Relaxed structures: Pnma Sr2Si(001) on P21 AsS2(100)

2 cells of Sr2Si(001) on 1 of AsS2(100), with [100] along [001]; the film is strained by −1.8% and −2.4% in the plane and +1.6% along its normal. The learned potential PET-MAD placed the film on the substrate, for up to three pairs of terminations. DFT then relaxed up to 6 Å on each side of the interface, with the rest of the substrate held and the rest of the film rigid, and the same atoms of each slab alone.

The interface (32 As, 64 S, 20 Si and 40 Sr atoms), relaxed in r2SCAN+rVV10:
156
Lattice="7.9422 0 0 0 9.996 0 0 0 67.2" pbc="T T F"
As 3.018 2.952 7.651
S 3.28 5.033 8.458
S 4.97 2.151 8.615
S 6.808 5.016 8.803
S 4.74 0.194 9.12
S 1.278 2.417 9.072
As 6.959 7.226 9.294
S 1.325 0.406 9.418
As 4.924 4.833 10.102
S 5.075 7.084 10.561
As 3.137 0.034 10.82
S 0.789 7.188 10.751
As 0.93 5.042 11.358
S 3.222 2.139 11.572
S 6.777 2.114 11.58
As 7.016 9.877 11.922
S 2.778 5.267 12.717
S 7.201 4.965 12.988
As 4.986 2.116 13.057
S 0.873 9.88 13.347
S 5.196 9.893 13.341
S 2.763 7.077 13.655
As 0.973 2.047 13.932
S 7.155 6.784 13.892
S 2.84 1.786 15.302
As 1.08 7.045 15.261
S 7.232 2.079 15.539
S 1.179 4.882 15.847
S 4.798 4.895 15.853
As 5.019 7.113 16.194
S 2.787 9.935 16.167
S 7.184 0.228 16.393
As 2.977 4.862 17.285
S 3.215 7.079 17.672
S 6.792 7.107 17.684
As 1.083 9.951 17.78
As 6.912 4.953 18.271
S 1.204 2.109 18.366
S 4.781 2.081 18.379
As 5.019 9.86 18.766
S 0.812 5.226 19.658
As 2.976 2.115 19.857
S 5.209 4.937 19.883
S 3.197 9.893 20.197
S 6.816 9.88 20.204
S 0.764 7.077 20.512
S 5.156 6.784 20.749
As 6.916 2.047 20.789
As 7.023 7.045 22.118
S 0.841 1.786 22.159
S 5.233 2.079 22.395
S 2.799 4.895 22.71
S 7.123 4.882 22.703
S 0.788 9.935 23.024
As 3.021 7.113 23.051
S 5.185 0.228 23.25
As 0.978 4.862 24.141
S 1.216 7.079 24.529
S 4.793 7.107 24.541
As 7.026 9.951 24.636
As 4.914 4.953 25.128
S 2.782 2.081 25.236
S 7.147 2.109 25.223
As 3.02 9.86 25.623
S 6.755 5.226 26.515
As 0.977 2.115 26.713
S 3.21 4.937 26.74
S 1.199 9.893 27.054
S 4.817 9.88 27.061
S 6.707 7.077 27.369
As 4.917 2.047 27.646
S 3.157 6.784 27.606
S 6.784 1.786 29.015
As 5.024 7.045 28.975
S 3.234 2.079 29.252
S 5.16 4.923 29.651
S 6.679 9.92 29.84
S 0.884 4.927 29.862
S 3.146 0.209 30.107
As 1.23 7.152 30.225
As 6.917 5.021 31.133
S 7.176 7.249 31.419
As 4.993 0.03 31.451
S 2.899 7.104 31.797
S 4.989 2.238 31.856
S 0.326 1.353 32.411
As 2.56 5.006 32.73
As 6.537 2.455 33.454
S 0.816 5.408 33.847
As 1.856 0.809 33.914
S 0.848 8.886 34.538
S 4.319 5.011 34.719
S 5.559 6.665 34.937
S 5.725 1.272 35.156
S 1.463 2.295 35.897
Sr 7.08 4.263 35.902
As 1.849 8.517 36.544
Sr 6.591 8.89 36.548
Sr 3.965 1.628 37.403
Sr 3.972 6.288 37.39
Si 0.719 1.237 37.642
Si 0.8 6.665 37.592
Sr 1.548 4.013 39.172
Si 4.897 8.984 39.444
Si 4.727 3.991 39.522
Sr 1.789 9.039 39.464
Sr 6.789 1.506 40.09
Sr 6.841 6.539 40.128
Sr 3.021 1.614 41.613
Sr 3.03 6.464 41.586
Si 0.889 4.048 42.307
Si 0.889 9.046 42.307
Sr 5.63 4.03 42.588
Sr 5.63 9.028 42.588
Sr 0.134 1.549 44.08
Sr 0.134 6.547 44.08
Si 4.873 1.529 44.362
Si 4.873 6.527 44.362
Sr 2.741 4.048 45.047
Sr 2.741 9.046 45.047
Sr 6.716 4.054 46.481
Sr 6.716 9.052 46.481
Si 0.907 1.534 47.161
Si 0.907 6.532 47.161
Sr 4.107 1.548 47.445
Sr 4.107 6.546 47.445
Sr 1.659 4.031 48.94
Sr 1.659 9.029 48.94
Si 4.861 4.048 49.22
Si 4.861 9.046 49.22
Sr 6.991 1.532 49.905
Sr 6.991 6.53 49.905
Sr 3.02 1.53 51.338
Sr 3.02 6.527 51.338
Si 0.889 4.048 52.022
Si 0.889 9.046 52.022
Sr 5.63 4.03 52.303
Sr 5.63 9.028 52.303
Sr 0.134 1.549 53.795
Sr 0.134 6.547 53.795
Si 4.873 1.529 54.077
Si 4.873 6.527 54.077
Sr 2.781 4.04 54.786
Sr 2.781 9.038 54.786
Sr 6.805 4.051 56.217
Sr 6.805 9.049 56.217
Si 0.881 1.552 56.988
Si 0.881 6.55 56.988
Sr 4.038 1.548 57.098
Sr 4.038 6.546 57.098
Si 4.931 4.047 58.722
Si 4.931 9.045 58.722
Sr 1.836 4.053 58.839
Sr 1.836 9.051 58.839
Sr 6.547 1.548 59.543
Sr 6.547 6.546 59.543

The strained slab of Pnma Sr2Si(001) alone (20 Si and 40 Sr atoms), relaxed in r2SCAN+rVV10:
60
Lattice="7.9422 0 0 0 9.996 0 0 0 35.84" pbc="T T F"
Sr 7.116 4.064 6.555
Sr 7.117 9.063 6.554
Sr 3.913 1.565 7.311
Sr 3.913 6.564 7.311
Si 0.777 1.566 7.376
Si 0.777 6.564 7.375
Sr 1.688 4.066 9.017
Sr 1.688 9.063 9.018
Si 4.853 4.064 9.127
Si 4.853 9.062 9.127
Sr 6.89 1.564 9.903
Sr 6.89 6.561 9.903
Sr 2.956 1.57 11.354
Sr 2.956 6.567 11.354
Si 0.845 4.079 12.035
Si 0.845 9.077 12.035
Sr 5.587 4.061 12.317
Sr 5.587 9.059 12.317
Sr 0.09 1.58 13.809
Sr 0.09 6.578 13.809
Si 4.829 1.56 14.09
Si 4.829 6.558 14.09
Sr 2.697 4.079 14.776
Sr 2.697 9.076 14.776
Sr 6.672 4.085 16.209
Sr 6.672 9.082 16.209
Si 0.863 1.565 16.89
Si 0.863 6.563 16.89
Sr 4.063 1.579 17.174
Sr 4.063 6.577 17.174
Sr 1.616 4.062 18.669
Sr 1.616 9.06 18.669
Si 4.817 4.079 18.948
Si 4.817 9.077 18.948
Sr 6.947 1.562 19.633
Sr 6.947 6.561 19.633
Sr 2.976 1.56 21.067
Sr 2.976 6.558 21.067
Si 0.845 4.079 21.75
Si 0.845 9.077 21.75
Sr 5.587 4.061 22.032
Sr 5.587 9.059 22.032
Sr 0.09 1.58 23.523
Sr 0.09 6.578 23.523
Si 4.829 1.56 23.805
Si 4.829 6.558 23.805
Sr 2.737 4.071 24.514
Sr 2.737 9.068 24.514
Sr 6.761 4.082 25.946
Sr 6.761 9.08 25.946
Si 0.838 1.582 26.717
Si 0.838 6.58 26.717
Sr 3.994 1.579 26.827
Sr 3.994 6.577 26.827
Si 4.887 4.077 28.451
Si 4.887 9.075 28.451
Sr 1.792 4.084 28.568
Sr 1.792 9.082 28.568
Sr 6.503 1.579 29.272
Sr 6.503 6.577 29.272
